Relaxed structures: Zn0.1875Cd0.8125Se/Cd0.8125Mg0.1875S0.5625Se0.4375 on InP(001)

Each layer is strained to the substrate's lattice, and an alloy is one quasirandom cell.

A superlattice of the two layers (Cd39Mg5S14Se34Zn4), relaxed in r2SCAN:
96
Lattice="8.3226 0 0 0 8.3226 0 0 0 36.6648" pbc="T T T"
Cd 8.307 4.231 0.697
Zn 8.294 8.236 0.717
Cd 4.171 4.249 0.766
Cd 4.181 8.249 0.801
Se 1.938 8.282 2.202
Se 2.05 4.184 2.312
Se 6.267 4.175 2.344
Se 6.381 8.289 2.254
Cd 1.995 2.039 3.834
Cd 6.327 2.046 3.876
Cd 1.99 6.268 3.908
Cd 6.33 6.258 3.933
Se 4.15 2.067 5.347
Se 4.154 6.246 5.392
Se 0.013 2.076 5.598
Se 0.008 6.239 5.648
Zn 0.007 0.013 6.965
Cd 4.163 0.011 6.971
Zn 0.007 4.141 6.974
Cd 4.162 4.143 6.967
Se 1.969 0.003 8.421
Se 6.361 0.004 8.417
Se 1.965 4.156 8.444
Se 6.364 4.156 8.44
Cd 2.008 2.067 10.047
Cd 6.325 2.066 10.048
Cd 2.005 6.255 10.043
Cd 6.327 6.257 10.044
Se 4.165 2.085 11.545
Se 4.164 6.238 11.546
Se 0.007 1.976 11.759
Se 0.007 6.355 11.766
Zn 0.02 0.011 13.228
Cd 4.154 0.003 13.153
Cd 0.007 4.162 13.231
Cd 4.161 4.16 13.159
Se 6.335 0.015 14.649
Se 1.999 0.02 14.69
Se 2.108 4.148 14.801
Se 6.221 4.15 14.788
Cd 6.243 2.034 16.348
Cd 2.082 6.277 16.336
Cd 6.248 6.292 16.305
Cd 2.084 2.053 16.393
Se 4.179 6.214 17.928
Se 8.313 6.275 17.922
Se 4.185 2.096 17.994
Se 8.305 2.051 17.981
Mg 4.248 4.183 19.467
Cd 8.255 4.187 19.516
Cd 4.179 8.285 19.543
Cd 8.305 8.297 19.605
Se 2.152 4.194 20.933
S 6.17 4.261 20.982
S 2.098 8.28 21.008
S 6.223 8.235 21.065
Cd 2.11 2.037 22.438
Cd 6.21 2.108 22.354
Mg 6.219 6.227 22.482
Cd 2.109 6.273 22.569
S 8.243 6.256 23.879
Se 4.187 2.119 24.036
Se 8.296 2.064 23.955
S 4.249 6.205 23.968
Cd 8.313 4.244 25.429
Mg 4.168 4.251 25.431
Cd 8.258 8.236 25.483
Cd 4.226 8.25 25.501
Se 2.129 4.197 26.959
Se 6.189 4.187 26.974
Se 2.075 8.293 27.027
S 6.248 8.287 27.034
Cd 6.271 2.035 28.492
Cd 2.048 2.109 28.572
Cd 2.101 6.219 28.649
Cd 6.219 6.275 28.574
S 8.292 2.077 30.04
S 8.296 6.249 30.023
Se 4.192 2.137 30.121
S 4.186 6.187 30.102
Cd 8.237 4.175 31.485
Cd 8.301 8.313 31.503
Mg 4.252 4.247 31.573
Cd 4.173 8.258 31.573
Se 2.1 4.21 32.959
S 6.214 4.27 33.036
S 6.26 8.234 33.023
S 2.055 8.279 32.962
Cd 6.248 2.08 34.349
Cd 2.054 2.023 34.411
Mg 6.259 6.271 34.491
Cd 2.046 6.307 34.566
S 4.231 6.26 35.879
Se 8.295 1.962 36.01
Se 4.17 2.077 35.951
S 8.239 6.367 35.968
